Relaxed point defects in TiSi8N12 (P21/m)

Each is one defect in a periodic cell, named by the atoms that it adds and removes. Nearby atoms may have rearranged, and its site needn't be the most stable one. Unless it was free, the lattice is the bulk crystal's, which may come from another functional.

N in place of one Si atom (N97Si63Ti8, charge -5), loosely relaxed in r2SCAN:
168
Lattice="3.8541 5.8617 -6.6071 3.8541 -5.8617 -6.6071 -15.6156 0 -13.1722" pbc="T T T"
N -9.193 0.428 -23.749
N -7.617 -2.002 -22.026
N -4.928 0.797 -22.004
Ti -9.327 0.623 -21.755
N -7.72 1.36 -21.731
Ti -9.472 -2.336 -21.532
Ti -9.256 3.404 -21.489
Si -6.272 -2.061 -20.991
Si -6.309 0.918 -20.947
N -6.238 -0.599 -20.026
N -6.086 2.356 -19.946
N -9.176 -2.2 -19.632
N -9.198 0.7 -19.589
N -1.511 0.784 -19.591
N -9.042 3.61 -19.62
Si -9.074 -3.655 -18.72
Si -9.148 -0.721 -18.697
Si -9.126 2.142 -18.686
Si -1.509 -0.67 -18.648
Si -9.153 5.092 -18.641
Si -6.065 -3.581 -18.311
Si -6.136 -0.647 -18.303
Si -6.114 2.299 -18.249
N -5.255 -2.102 -17.855
N -5.294 0.808 -17.789
N -5.289 3.769 -17.756
N -7.634 -3.659 -17.731
N -10.445 4.987 -17.676
N -12.792 -2.365 -17.606
N -10.504 -0.707 -17.628
N -7.714 -0.72 -17.627
N -2.89 -0.661 -17.6
N -0.132 -0.72 -17.595
N -12.957 0.571 -17.627
N -10.524 2.173 -17.647
N -7.707 2.239 -17.606
N -2.904 2.264 -17.603
N -12.965 3.456 -17.591
N -10.009 -3.421 -17.318
Si -3.713 -2.124 -17.107
Si -11.283 0.732 -17.128
Si -3.719 0.797 -17.111
Si -11.264 3.701 -17.143
Si -11.151 -2.208 -17.045
Si -8.51 -3.569 -16.263
Si -7.905 -0.671 -15.91
Si -0.333 -0.739 -15.873
Si -0.335 2.195 -15.876
Si -7.925 2.276 -15.9
Si -7.965 5.231 -15.918
N -1.139 -2.2 -15.362
N -3.913 -2.13 -15.391
N -11.363 -1.915 -15.364
N -1.136 0.729 -15.365
N 3.657 0.691 -15.388
N -8.677 0.805 -15.374
N -3.907 0.79 -15.384
N -11.458 0.881 -15.419
N -8.678 3.741 -15.356
N -3.915 3.713 -15.374
N -8.668 -2.086 -15.334
N -6.324 -3.601 -15.206
N 1.246 -0.763 -15.182
N -6.31 -0.665 -15.187
N -6.32 2.266 -15.174
N -6.35 5.207 -15.177
Ti -13.296 0.551 -14.879
Si -5.57 -5.015 -14.75
Si -5.564 -2.19 -14.749
Si 2.083 0.704 -14.708
Si -5.52 0.791 -14.727
Si -5.539 3.748 -14.73
Si -10.107 0.852 -14.37
Si -2.558 -2.182 -14.349
Si -10.047 -2.048 -14.291
Si -2.542 0.745 -14.343
Si 5.062 0.65 -14.275
Si -2.547 3.677 -14.338
N 4.953 -0.857 -13.469
N -2.527 -3.65 -13.394
N -2.518 -0.718 -13.388
N -10.028 -0.585 -13.37
N -2.519 2.208 -13.388
N -10.043 2.318 -13.434
N 2.156 -2.238 -12.98
N -5.364 -2.141 -12.985
N -13.032 0.715 -12.994
N 2.145 0.69 -12.988
N -5.366 0.788 -12.98
N -5.371 3.72 -12.982
Si -5.372 -3.611 -12.05
Si 2.224 -0.766 -12.019
Si -5.358 -0.688 -12.04
N 6.646 0.564 -11.951
Si 2.236 2.155 -12.032
Si -5.362 2.255 -12.035
Si -2.391 -3.662 -11.658
Si -2.383 -0.731 -11.651
Si -2.384 2.199 -11.652
Si -2.387 5.132 -11.656
Si -9.967 -0.623 -11.649
Ti 5.42 -0.885 -11.522
Ti 5.505 1.967 -11.311
N -1.58 -5.13 -11.202
N -1.584 -2.201 -11.194
N -1.58 0.733 -11.186
N -9.088 0.823 -11.223
N -1.578 3.665 -11.207
N 0.772 -3.688 -11.021
N -3.992 -3.647 -10.99
N 0.77 -0.76 -11.025
N 3.518 -0.793 -10.951
N -11.547 -0.662 -11.015
N -6.734 -0.672 -10.986
N -3.983 -0.713 -10.985
N 3.529 2.135 -10.976
N -3.984 2.216 -10.985
N 0.779 2.167 -11.034
N -6.739 2.268 -10.986
Si 0.016 -5.155 -10.478
Si 0.013 -2.22 -10.474
Si -7.564 -2.127 -10.49
Si 0.022 0.707 -10.476
Si -7.55 0.798 -10.487
Si 0.019 3.632 -10.499
Si -4.192 -0.733 -9.264
Si 3.409 2.089 -9.279
Si -4.191 2.193 -9.261
Si 3.39 -3.783 -9.231
Si 3.402 -0.856 -9.245
N 5.07 2.078 -8.878
N 5.059 -3.868 -8.793
N -4.997 -2.199 -8.759
N -0.206 -2.225 -8.768
N -5 0.732 -8.757
N -0.189 0.673 -8.759
N -7.769 0.759 -8.777
N -0.21 3.573 -8.8
N 2.583 -2.319 -8.719
N 5.006 -0.961 -8.689
N 2.615 0.626 -8.715
N 2.622 3.551 -8.714
N -2.616 -3.686 -8.566
N -2.62 -0.755 -8.558
N -2.616 2.164 -8.561
Si -1.781 -2.223 -8.088
Si -1.774 0.701 -8.084
Si -1.778 3.63 -8.097
Si 1.192 -2.32 -7.677
Si 1.224 0.626 -7.693
Si -6.414 0.744 -7.738
Si 1.193 3.566 -7.731
N 1.137 -3.748 -6.78
N 1.241 -0.836 -6.765
N -6.374 -0.721 -6.782
N 1.216 2.101 -6.794
N -1.689 -2.225 -6.366
N -1.672 0.696 -6.359
Si -1.606 -0.77 -5.394
Si -1.639 2.168 -5.406
Ti 1.548 2.046 -4.857
Ti 1.628 -0.946 -4.82
N -3.061 -0.759 -4.41
N -0.281 -0.793 -4.335
N -0.334 2.141 -4.334
Si -0.402 -0.857 -2.617
N 1.279 -0.958 -2.206
N -1.224 0.605 -2.085

N in place of one Si atom (N97Si63Ti8, charge -2, atomic moments summing to 0.8 μB), loosely relaxed in r2SCAN:
168
Lattice="3.8541 5.8617 -6.6071 3.8541 -5.8617 -6.6071 -15.6156 0 -13.1722" pbc="T T T"
N -6.79 -0.722 -24.107
N -8.861 0.589 -24.038
N -7.551 0.376 -23.523
N -7.624 0.478 -22.126
N -7.609 -2.281 -21.994
N -4.832 0.742 -21.974
Ti -9.455 -2.177 -21.489
Ti -9.465 0.734 -21.544
Ti -9.464 3.677 -21.406
Si -6.268 -2.208 -20.957
Si -6.273 0.707 -21.03
N -6.307 2.178 -20.062
N -6.248 -0.728 -20.03
N -9.103 -2.119 -19.624
N -1.518 0.738 -19.609
N -9.145 0.798 -19.606
N -9.266 3.754 -19.477
Si -9.139 -0.679 -18.662
Si -1.504 -0.726 -18.66
Si -9.103 -3.552 -18.603
Si -9.154 2.238 -18.638
Si -9.225 5.239 -18.552
Si -6.087 -3.662 -18.295
Si -6.137 -0.729 -18.302
Si -6.153 2.195 -18.323
N -5.319 3.663 -17.851
N -5.274 -2.181 -17.844
N -5.304 0.742 -17.844
N -12.92 -2.244 -17.666
N -10.549 -0.65 -17.659
N -7.646 -3.642 -17.634
N -7.725 -0.711 -17.617
N -2.901 -0.722 -17.628
N -0.127 -0.735 -17.611
N -10.561 2.199 -17.638
N -7.733 2.218 -17.619
N -2.918 2.204 -17.641
N -13.008 3.63 -17.574
N -10.248 -3.391 -17.47
Si -11.263 -2.179 -17.113
Si -3.708 -2.189 -17.128
Si -11.354 0.748 -17.117
Si -3.725 0.74 -17.139
Si -11.371 3.619 -17.079
Si -7.963 -3.638 -15.943
Si -7.927 -0.719 -15.895
Si -0.333 -0.735 -15.888
Si -7.927 2.208 -15.897
Si -0.334 2.196 -15.886
Si -7.922 5.141 -15.88
N -3.919 -2.194 -15.406
N -1.142 -2.2 -15.387
N -11.504 -2.143 -15.389
N -11.499 0.745 -15.405
N -8.709 0.745 -15.373
N -3.918 0.739 -15.413
N -1.14 0.73 -15.386
N 3.666 0.732 -15.389
N -8.696 3.672 -15.362
N -3.924 3.667 -15.417
N -8.676 -2.168 -15.318
N -6.342 -3.656 -15.202
N -6.323 -0.721 -15.205
N 1.246 -0.737 -15.183
N -6.331 2.203 -15.194
N -6.325 5.133 -15.194
Ti -13.332 0.746 -14.795
Si -5.527 -5.113 -14.743
Si -5.529 -2.197 -14.743
Si -5.517 0.738 -14.739
Si 2.078 0.728 -14.711
Si -5.52 3.668 -14.736
Si -10.135 -2.185 -14.37
Si -2.546 -2.198 -14.36
Si -10.137 0.738 -14.364
Si -2.545 0.733 -14.364
Si -2.549 3.664 -14.368
N -2.526 -3.663 -13.408
N -10.121 -0.723 -13.408
N -2.528 -0.732 -13.41
N 5.096 -0.743 -13.443
N -10.069 2.193 -13.409
N -2.534 2.199 -13.415
N -5.372 -2.195 -13.002
N 2.188 -2.206 -12.988
N -5.371 0.735 -13
N 2.193 0.724 -12.985
N -5.372 3.666 -12.999
N -13.068 0.805 -12.906
Si -5.365 -3.659 -12.053
Si -5.36 -0.733 -12.052
Si -5.36 2.2 -12.05
Si 2.219 -0.741 -12.03
Si 2.258 2.187 -12.025
Si -2.387 -3.666 -11.671
Si -10.017 -0.721 -11.684
Si -2.384 -0.733 -11.674
Si -2.385 2.198 -11.679
Si -2.383 5.126 -11.677
Ti 5.398 -0.672 -11.512
Ti 5.522 2.018 -11.459
N -1.573 -5.133 -11.213
N -1.577 -2.2 -11.205
N -9.138 0.722 -11.221
N -1.572 0.735 -11.217
N -1.567 3.66 -11.221
N -3.988 -3.665 -11.002
N 0.79 -3.668 -11.026
N -11.607 -0.701 -10.99
N -6.76 -0.736 -11.024
N -3.983 -0.732 -11.002
N 0.784 -0.74 -11.027
N 3.529 -0.748 -10.955
N -6.759 2.2 -11.021
N -3.983 2.198 -11.003
N 0.814 2.192 -11.023
N 3.597 2.181 -10.976
Si 0.019 -5.134 -10.499
Si -7.588 -2.195 -10.538
Si 0.015 -2.204 -10.493
Si -7.566 0.73 -10.52
Si 0.02 0.731 -10.505
Si 0.025 3.657 -10.509
Si 3.406 -3.668 -9.255
Si -4.188 -0.736 -9.279
Si 3.384 -0.737 -9.263
Si -4.188 2.195 -9.28
Si 3.415 2.197 -9.283
N -4.996 -2.2 -8.779
N -0.187 -2.213 -8.772
N -7.772 0.738 -8.798
N -4.996 0.73 -8.779
N -0.192 0.726 -8.786
N 5.074 2.234 -8.794
N -0.191 3.657 -8.792
N 2.624 -5.137 -8.742
N 5.053 -3.666 -8.73
N 2.616 -2.207 -8.727
N 5.031 -0.721 -8.742
N 2.623 0.738 -8.73
N 2.628 3.658 -8.745
N -2.61 -3.668 -8.571
N -2.609 -0.739 -8.569
N -2.609 2.192 -8.574
Si -1.777 -2.205 -8.098
Si -1.779 0.727 -8.104
Si -1.777 3.659 -8.108
Si -6.4 0.734 -7.752
Si 1.215 -5.137 -7.729
Si 1.213 -2.228 -7.715
Si 1.207 0.725 -7.739
Si 1.211 3.663 -7.747
N 1.269 -3.69 -6.794
N -6.385 -0.734 -6.806
N 1.239 -0.743 -6.823
N 1.231 2.196 -6.83
N -1.648 -2.205 -6.372
N -1.655 0.727 -6.376
Si -1.616 -0.738 -5.419
Si -1.634 2.194 -5.422
Ti 1.581 -0.807 -4.919
Ti 1.536 2.197 -4.921
N 2.61 0.714 -4.476
N -3.052 -0.736 -4.419
N -0.282 -0.738 -4.357
N -0.31 2.192 -4.351
Si -0.439 -0.736 -2.657
N 1.212 -0.725 -2.129

N in place of one Si atom (N97Si63Ti8, charge -4, atomic moments summing to 0.8 μB), loosely relaxed in r2SCAN:
168
Lattice="3.8541 5.8617 -6.6071 3.8541 -5.8617 -6.6071 -15.6156 0 -13.1722" pbc="T T T"
N -9.173 0.513 -23.756
N -7.615 -2.048 -22.029
N -4.909 0.779 -21.998
N -7.731 1.231 -21.753
Ti -9.403 0.62 -21.691
Ti -9.461 -2.334 -21.513
Ti -9.286 3.439 -21.488
Si -6.265 -2.087 -20.992
Si -6.285 0.874 -20.955
N -6.237 -0.627 -20.028
N -6.125 2.325 -19.969
N -9.175 -2.202 -19.621
N -9.205 0.709 -19.602
N -1.52 0.781 -19.602
N -9.056 3.62 -19.621
Si -9.067 -3.654 -18.687
Si -9.135 -0.723 -18.692
Si -1.508 -0.675 -18.655
Si -9.127 2.157 -18.684
Si -9.156 5.1 -18.633
Si -6.049 -3.594 -18.318
Si -6.127 -0.663 -18.303
Si -6.114 2.281 -18.263
N -5.249 -2.115 -17.858
N -5.291 0.797 -17.803
N -5.288 3.75 -17.778
N -7.617 -3.658 -17.73
N -10.53 2.169 -17.658
N -10.459 4.991 -17.677
N -12.788 -2.339 -17.609
N -10.5 -0.702 -17.635
N -7.711 -0.718 -17.63
N -2.887 -0.67 -17.603
N -0.131 -0.719 -17.6
N -12.959 0.59 -17.636
N -7.711 2.23 -17.616
N -2.903 2.256 -17.607
N -12.972 3.481 -17.595
N -9.996 -3.43 -17.287
Si -3.705 -2.134 -17.109
Si -11.286 0.73 -17.128
Si -3.715 0.789 -17.115
Si -11.26 3.694 -17.144
Si -11.13 -2.212 -17.042
Si -8.397 -3.575 -16.208
Si -7.903 -0.67 -15.908
Si -0.337 -0.737 -15.878
Si -0.337 2.197 -15.88
Si -7.92 2.266 -15.903
Si -7.955 5.212 -15.92
N -1.145 -2.197 -15.368
N -3.923 -2.147 -15.394
N -11.373 -1.95 -15.368
N -1.137 0.732 -15.369
N 3.66 0.694 -15.378
N -8.681 0.8 -15.381
N -3.906 0.784 -15.389
N -11.462 0.86 -15.42
N -8.68 3.727 -15.366
N -3.915 3.709 -15.382
N -8.663 -2.082 -15.321
N -6.366 -3.608 -15.229
N 1.242 -0.757 -15.178
N -6.309 -0.668 -15.197
N -6.319 2.258 -15.184
N -6.347 5.194 -15.187
Ti -13.296 0.569 -14.859
Si -5.579 -5.023 -14.759
Si -5.573 -2.195 -14.758
Si 2.077 0.709 -14.705
Si -5.515 0.785 -14.731
Si -5.533 3.738 -14.733
Si -2.562 -2.184 -14.351
Si -10.106 0.835 -14.372
Si -10.053 -2.064 -14.298
Si -2.541 0.746 -14.345
Si 5.059 0.661 -14.277
Si -2.547 3.677 -14.342
N -2.527 -3.65 -13.396
N 4.984 -0.844 -13.44
N -2.522 -0.719 -13.393
N -10.043 -0.603 -13.376
N -2.519 2.209 -13.392
N -10.044 2.299 -13.439
N -5.374 -2.151 -12.996
N 2.166 -2.231 -12.975
N -13.037 0.725 -12.979
N 2.156 0.697 -12.981
N -5.366 0.781 -12.986
N -5.371 3.714 -12.987
Si -5.372 -3.617 -12.053
Si 2.222 -0.76 -12.018
Si -5.359 -0.696 -12.048
Si -5.359 2.248 -12.039
Si 2.229 2.164 -12.03
N 6.662 0.592 -11.895
Si -2.39 -3.661 -11.66
Si -2.385 -0.73 -11.657
Si -9.966 -0.638 -11.655
Si -2.384 2.201 -11.656
Si -2.387 5.133 -11.659
Ti 5.427 -0.889 -11.51
Ti 5.496 2.049 -11.313
N -1.577 -5.129 -11.2
N -1.581 -2.198 -11.196
N -1.577 0.734 -11.191
N -9.085 0.806 -11.229
N -1.575 3.666 -11.206
N 0.777 -3.684 -11.011
N -3.991 -3.649 -10.994
N 0.781 -0.756 -11.013
N 3.533 -0.787 -10.953
N -11.549 -0.673 -11.018
N -6.734 -0.682 -10.991
N -3.984 -0.717 -10.991
N -3.982 2.215 -10.989
N 0.784 2.173 -11.022
N 3.533 2.151 -10.971
N -6.737 2.258 -10.991
Si 0.015 -5.152 -10.476
Si 0.01 -2.216 -10.473
Si -7.564 -2.137 -10.497
Si 0.017 0.711 -10.478
Si -7.546 0.788 -10.491
Si 0.017 3.639 -10.494
Si -4.197 -0.731 -9.27
Si 3.391 2.102 -9.274
Si -4.196 2.195 -9.266
Si 3.393 -3.773 -9.228
Si 3.392 -0.851 -9.245
N 5.052 2.097 -8.858
N 5.064 -3.851 -8.792
N -4.998 -2.198 -8.763
N -0.206 -2.225 -8.764
N -5.004 0.733 -8.763
N -0.193 0.682 -8.758
N -7.778 0.765 -8.78
N -0.208 3.591 -8.788
N 2.585 -2.312 -8.714
N 5.005 -0.954 -8.704
N 2.613 0.634 -8.716
N 2.617 3.567 -8.711
N -2.617 -3.682 -8.563
N -2.623 -0.75 -8.557
N -2.621 2.171 -8.557
Si -1.788 -2.217 -8.088
Si -1.783 0.707 -8.085
Si -1.785 3.636 -8.095
Si 1.186 -2.311 -7.679
Si 1.214 0.637 -7.699
Si -6.418 0.745 -7.741
Si 1.19 3.577 -7.726
N 1.153 -3.74 -6.767
N 1.242 -0.825 -6.769
N -6.376 -0.72 -6.786
N 1.218 2.11 -6.792
N -1.681 -2.219 -6.363
N -1.667 0.702 -6.357
Si -1.608 -0.763 -5.393
Si -1.644 2.172 -5.405
Ti 1.539 2.055 -4.86
Ti 1.626 -0.916 -4.842
N -3.054 -0.754 -4.398
N -0.272 -0.783 -4.333
N -0.331 2.148 -4.332
Si -0.405 -0.844 -2.615
N 1.274 -0.937 -2.186
N -1.221 0.617 -2.077

Ti in place of one N atom (N95Si64Ti9, charge +1, atomic moments summing to 1.7 μB), loosely relaxed in r2SCAN:
168
Lattice="3.8541 5.8617 -6.6071 3.8541 -5.8617 -6.6071 -15.6156 0 -13.1722" pbc="T T T"
Si -7.513 0.736 -23.709
N -7.586 -2.187 -22.033
N -7.635 0.736 -22.01
N -4.869 0.734 -22.004
Ti -9.425 -2.188 -21.518
Ti -9.427 3.653 -21.518
Ti -9.458 0.733 -21.439
Si -6.245 -2.197 -20.954
Si -6.25 0.735 -20.951
N -6.254 -0.73 -20.014
N -6.254 2.2 -20.015
N -9.167 -2.188 -19.602
N -9.173 0.734 -19.564
N -1.526 0.732 -19.595
N -9.167 3.655 -19.601
Si -9.101 -3.661 -18.67
Si -9.102 5.128 -18.67
Si -9.101 -0.737 -18.642
Si -1.514 -0.733 -18.647
Si -9.102 2.204 -18.641
Si -6.116 -3.663 -18.281
Si -6.113 -0.732 -18.277
Si -6.113 2.199 -18.278
N -5.298 -2.198 -17.82
N -5.297 0.734 -17.817
N -5.299 3.665 -17.82
N -10.569 -3.669 -17.718
N -10.538 -0.732 -17.674
N -10.539 2.201 -17.675
N -10.573 5.139 -17.724
N -7.727 -3.666 -17.622
N -12.963 -2.235 -17.589
N -7.716 -0.737 -17.613
N -2.912 -0.733 -17.615
N -0.137 -0.733 -17.599
N -12.992 0.732 -17.593
N -7.716 2.202 -17.613
N -2.912 2.199 -17.615
N -12.965 3.699 -17.587
Si -11.308 -2.19 -17.133
Si -3.71 -2.199 -17.111
Si -11.309 0.735 -17.138
Si -3.709 0.733 -17.107
Si -11.31 3.659 -17.134
Si -7.913 -3.663 -15.891
Si -7.905 -0.731 -15.886
Si -0.354 -0.737 -15.882
Si -7.905 2.199 -15.886
Si -0.354 2.202 -15.882
Si -7.913 5.13 -15.891
N -11.441 -2.202 -15.425
N -8.706 -2.197 -15.387
N -3.922 -2.197 -15.392
N -1.144 -2.201 -15.369
N -11.438 0.737 -15.432
N -8.7 0.734 -15.382
N -3.917 0.734 -15.388
N -1.141 0.733 -15.368
N 3.626 0.733 -15.404
N -8.706 3.665 -15.387
N -3.922 3.665 -15.392
N -6.335 -3.665 -15.188
N -6.329 -0.732 -15.182
N 1.235 -0.741 -15.174
N -6.329 2.198 -15.182
N -6.335 5.131 -15.188
Ti -13.27 0.733 -14.917
Si -5.513 -5.128 -14.72
Si -5.515 -2.198 -14.717
Si -5.511 0.733 -14.714
Si 2.022 0.732 -14.719
Si -5.515 3.664 -14.717
Si -10.097 0.735 -14.352
Si -10.099 -2.195 -14.347
Si -2.547 -2.198 -14.345
Si -2.543 0.733 -14.339
Si -2.547 3.664 -14.345
N -2.529 -3.66 -13.397
N -10.11 -0.729 -13.408
N -2.523 -0.734 -13.392
N 5.245 -0.671 -13.377
N -10.11 2.199 -13.408
N -2.523 2.201 -13.392
N -5.378 -2.199 -12.986
N 2.196 -2.2 -12.973
N -13.049 0.734 -12.997
N -5.372 0.732 -12.983
N 2.183 0.731 -12.99
N -5.378 3.664 -12.986
Si -5.368 -3.665 -12.04
Si -5.363 -0.734 -12.036
Si 2.167 -0.734 -12.039
Si -5.363 2.198 -12.036
Si 2.169 2.195 -12.038
Si -2.401 -3.662 -11.667
Si -9.971 -0.732 -11.674
Si -2.393 -0.736 -11.659
Si -2.393 2.201 -11.659
Si -2.401 5.126 -11.667
Ti 5.363 -0.625 -11.33
Ti 5.367 2.089 -11.34
N -1.579 -5.129 -11.217
N -1.574 -2.204 -11.183
N -9.157 0.733 -11.209
N -1.581 0.733 -11.191
N -1.573 3.669 -11.183
N -3.991 -3.666 -10.992
N 0.814 -3.668 -10.988
N -11.582 -0.73 -11.014
N -6.766 -0.732 -11.01
N -3.986 -0.737 -10.987
N 0.781 -0.735 -10.992
N 3.494 -0.732 -10.967
N -6.766 2.198 -11.01
N -3.986 2.2 -10.987
N 0.783 2.199 -10.992
N 3.498 2.19 -10.968
Si -0.007 -5.13 -10.528
Si -7.564 -2.196 -10.504
Si 0.006 -2.207 -10.476
Si -7.565 0.733 -10.505
Si -0.008 0.732 -10.484
Si 0.006 3.671 -10.476
Si 3.425 -3.65 -9.273
Si -4.194 -0.734 -9.267
Si 3.389 -0.729 -9.269
Si -4.194 2.198 -9.268
Si 3.39 2.191 -9.27
N 5.11 -0.71 -8.906
N 5.11 2.174 -8.905
N -4.998 -2.195 -8.762
N -7.773 0.734 -8.785
N -4.986 0.733 -8.753
N -0.182 0.733 -8.757
N 2.676 -5.131 -8.659
N 5.075 -3.663 -8.734
N -0.163 -2.232 -8.737
N 2.661 -2.2 -8.703
N 2.649 0.732 -8.692
N -0.163 3.698 -8.737
N 2.661 3.663 -8.704
N -2.619 -3.657 -8.567
N -2.6 -0.735 -8.564
N -2.599 2.199 -8.565
Si -1.784 -2.2 -8.099
Si -1.787 0.732 -8.097
Si -1.784 3.664 -8.099
Si 1.114 -5.13 -7.779
Si 1.241 -2.219 -7.706
Si -6.397 0.733 -7.737
Si 1.206 0.733 -7.722
Si 1.241 3.684 -7.705
N 1.392 -3.726 -6.773
N -6.384 -0.734 -6.789
N 1.274 -0.743 -6.799
N 1.274 2.208 -6.798
N -1.657 -2.2 -6.366
N -1.649 0.731 -6.363
Ti 3.179 -5.137 -6.319
Si -1.639 -0.735 -5.421
Si -1.639 2.197 -5.421
Ti 1.567 -0.772 -4.905
Ti 1.565 2.234 -4.904
N -3.039 -0.73 -4.381
N -0.285 -0.729 -4.357
N -0.286 2.188 -4.356
Si -0.428 -0.749 -2.667
N 1.221 -0.734 -2.127

Ti in place of one N atom (N95Si64Ti9, charge +3, atomic moments summing to 1.7 μB), loosely relaxed in r2SCAN:
168
Lattice="3.8541 5.8617 -6.6071 3.8541 -5.8617 -6.6071 -15.6156 0 -13.1722" pbc="T T T"
Si -7.63 0.734 -23.763
N -7.62 -2.181 -22.051
N -7.657 0.738 -22.059
N -4.894 0.735 -22.023
N -10.674 -3.727 -21.599
Ti -9.448 -2.197 -21.461
Ti -9.452 3.653 -21.456
Ti -9.466 0.728 -21.428
Si -6.254 -2.194 -20.966
Si -6.272 0.736 -20.972
Ti -11.345 -5.126 -20.026
N -6.288 -0.727 -20.032
N -6.289 2.2 -20.033
N -9.145 -2.182 -19.593
N -9.166 0.733 -19.558
N -1.526 0.733 -19.593
N -9.144 3.647 -19.591
Si -9.091 -3.657 -18.677
Si -9.092 5.123 -18.677
Si -9.09 -0.732 -18.632
Si -1.507 -0.731 -18.642
Si -9.089 2.197 -18.631
Si -6.113 -3.658 -18.277
Si -6.11 -0.728 -18.287
Si -6.11 2.198 -18.288
N -10.673 -3.698 -17.853
N -10.674 5.165 -17.854
N -5.305 -2.195 -17.827
N -5.297 0.735 -17.837
N -5.305 3.664 -17.827
N -10.578 -0.746 -17.718
N -10.578 2.213 -17.718
N -7.747 -3.682 -17.629
N -7.718 -0.737 -17.609
N -2.913 -0.732 -17.619
N -0.129 -0.729 -17.591
N -7.718 2.203 -17.609
N -2.914 2.201 -17.619
N -13.04 -2.207 -17.545
N -13.039 3.666 -17.541
N -13.032 0.73 -17.369
Si -11.358 -2.198 -17.157
Si -11.356 3.666 -17.157
Si -3.706 -2.197 -17.109
Si -11.26 0.734 -17.136
Si -3.705 0.734 -17.11
Si -7.916 -3.666 -15.882
Si -7.887 -0.736 -15.878
Si -0.353 -0.734 -15.876
Si -7.886 2.205 -15.878
Si -0.353 2.199 -15.876
Si -7.915 5.135 -15.882
N -11.478 -2.202 -15.444
N -8.729 -2.197 -15.409
N -3.922 -2.203 -15.393
N -1.142 -2.199 -15.366
N -11.36 0.74 -15.43
N -8.674 0.735 -15.378
N -3.92 0.735 -15.393
N -1.14 0.733 -15.364
N 3.667 0.733 -15.361
N -8.727 3.666 -15.409
N -3.922 3.672 -15.393
Ti -13.214 0.728 -15.252
N -6.346 -3.663 -15.188
N -6.325 -0.736 -15.177
N 1.241 -0.736 -15.151
N -6.325 2.204 -15.176
N -6.345 5.132 -15.188
N -14.529 -0.677 -14.989
Si -5.514 -5.127 -14.714
Si -5.506 -2.201 -14.71
Si -5.504 0.734 -14.707
Si 2.042 0.732 -14.707
Si -5.506 3.67 -14.71
Si -10.111 -2.195 -14.36
Si -2.546 -2.199 -14.341
Si -10.038 0.737 -14.33
Si -2.545 0.734 -14.34
Si -2.546 3.666 -14.341
N -2.529 -3.664 -13.392
N -10.129 -0.732 -13.412
N -2.53 -0.734 -13.393
N 5.192 -0.726 -13.367
N -10.127 2.205 -13.411
N -2.53 2.202 -13.393
N -13.134 0.733 -13.069
N -5.376 -2.201 -12.983
N 2.229 -2.205 -12.956
N -5.372 0.733 -12.981
N 2.222 0.731 -12.967
N -5.376 3.667 -12.983
Si -5.361 -3.664 -12.035
Si -5.362 -0.733 -12.035
Si 2.173 -0.736 -12.032
Si -5.362 2.2 -12.035
Si 2.173 2.197 -12.032
Si -2.396 -3.665 -11.665
Si -9.968 -0.734 -11.671
Si -2.399 -0.736 -11.666
Si -2.399 2.202 -11.666
Si -2.396 5.13 -11.665
Ti 5.35 -0.659 -11.443
Ti 5.351 2.114 -11.444
N -1.559 -5.129 -11.195
N -1.565 -2.203 -11.191
N -9.163 0.735 -11.218
N -1.58 0.733 -11.199
N -1.565 3.668 -11.19
N -3.983 -3.668 -10.984
N 0.844 -3.667 -10.95
N -11.601 -0.713 -11.021
N -6.772 -0.73 -11.016
N -3.985 -0.738 -10.983
N 0.8 -0.733 -10.982
N 3.539 -0.742 -10.961
N -6.772 2.199 -11.016
N -3.984 2.202 -10.983
N 0.801 2.197 -10.981
N 3.539 2.199 -10.961
Si 0.005 -5.13 -10.493
Si -7.56 -2.196 -10.503
Si 0 -2.202 -10.482
Si -7.561 0.734 -10.503
Si -0.017 0.732 -10.499
Si 0 3.666 -10.482
Si -4.204 -0.732 -9.267
Si 3.392 -0.729 -9.259
Si -4.204 2.197 -9.267
Si 3.392 2.188 -9.259
Si 3.384 -3.632 -9.245
N -4.996 -2.197 -8.759
N 5.097 -0.731 -8.842
N -7.781 0.735 -8.786
N -4.998 0.733 -8.76
N -0.192 0.733 -8.766
N 5.096 2.186 -8.84
N -0.182 -2.213 -8.743
N 2.627 -2.186 -8.712
N 2.65 0.73 -8.699
N 2.626 3.646 -8.712
N -0.182 3.679 -8.743
N 2.694 -5.132 -8.577
N -2.613 -3.661 -8.543
N -2.611 -0.731 -8.539
N -2.612 2.196 -8.539
Si -1.801 -2.196 -8.091
Si -1.799 0.732 -8.09
Si -1.801 3.66 -8.092
Si 1.187 0.731 -7.758
Si 1.14 -5.131 -7.693
Si 1.199 -2.2 -7.727
Si -6.402 0.734 -7.735
Si 1.198 3.662 -7.726
N 1.339 -3.673 -6.761
N -6.383 -0.73 -6.785
N 1.274 -0.726 -6.81
N 1.274 2.189 -6.808
N -1.624 -2.195 -6.348
N -1.608 0.73 -6.341
Si -1.636 -0.735 -5.407
Si -1.637 2.197 -5.408
Ti 1.544 -0.756 -4.946
Ti 1.543 2.216 -4.943
N -3.01 -0.731 -4.343
N -0.252 -0.727 -4.316
N -0.253 2.185 -4.317
Si -0.47 -0.771 -2.637
